Relaxed surfaces of FeCo3B4 (Pm)

Miller indices refer to the conventional cell with roughly a = 4.0 Å, b = 3.0 Å, c = 5.2 Å, beta = 90.2°. A slab's termination, or an adsorbate's site, needn't be the most stable one. Unless it was free, the lattice is the bulk crystal's, which may come from another functional.

A (012) slab (24 B, 18 Co and 6 Fe atoms, net moment 10 μB), relaxed in r2SCAN with the first 16 atoms held:
48
Lattice="3.922 0 0 -0.0808 7.9569 0 0 0 24.7193" pbc="T T F"
B -0.033 3.548 11.006
B 2.815 7.558 11.043
Co 2.917 1.71 11.181
Fe 3.833 5.68 11.17
Co 0.96 0.076 11.592
Co 1.901 4.047 11.583
B 0.949 2.182 11.728
B 1.87 6.176 11.746
B 3.889 1.268 12.974
B 2.815 5.278 13.011
Fe 3.833 3.399 13.138
Co 2.836 7.387 13.149
Co 1.901 1.767 13.551
Co 0.879 5.753 13.56
B 1.87 3.896 13.714
B 0.868 7.859 13.696
B 0.024 0.133 7.125
Fe 0.021 2.233 7.218
B 2.954 4.164 7.165
Co 2.94 6.246 7.31
B 0.972 6.718 7.605
Co 1.988 0.614 7.67
B 1.996 2.765 7.66
Co 0.968 4.613 7.703
B -0.027 5.831 9.022
B 2.897 1.889 9.054
Co 2.932 3.987 9.235
Fe 3.832 7.941 9.217
Co 0.974 2.373 9.612
Co 1.904 6.327 9.592
B 1.939 0.508 9.771
B 0.965 4.461 9.756
B 3.802 6.959 14.941
B 2.827 3 14.987
Fe 3.83 1.13 15.107
Co 2.84 5.101 15.124
Co 0.887 3.508 15.527
Co 1.811 7.48 15.505
B 1.89 1.618 15.697
B 0.845 5.59 15.675
Fe 3.761 6.848 17.049
B 2.835 0.728 17.091
Co 2.831 2.86 17.08
B 3.786 4.69 17.064
Co 1.813 5.211 17.388
Co 0.906 1.25 17.474
B 0.89 3.323 17.585
B 1.772 7.296 17.586
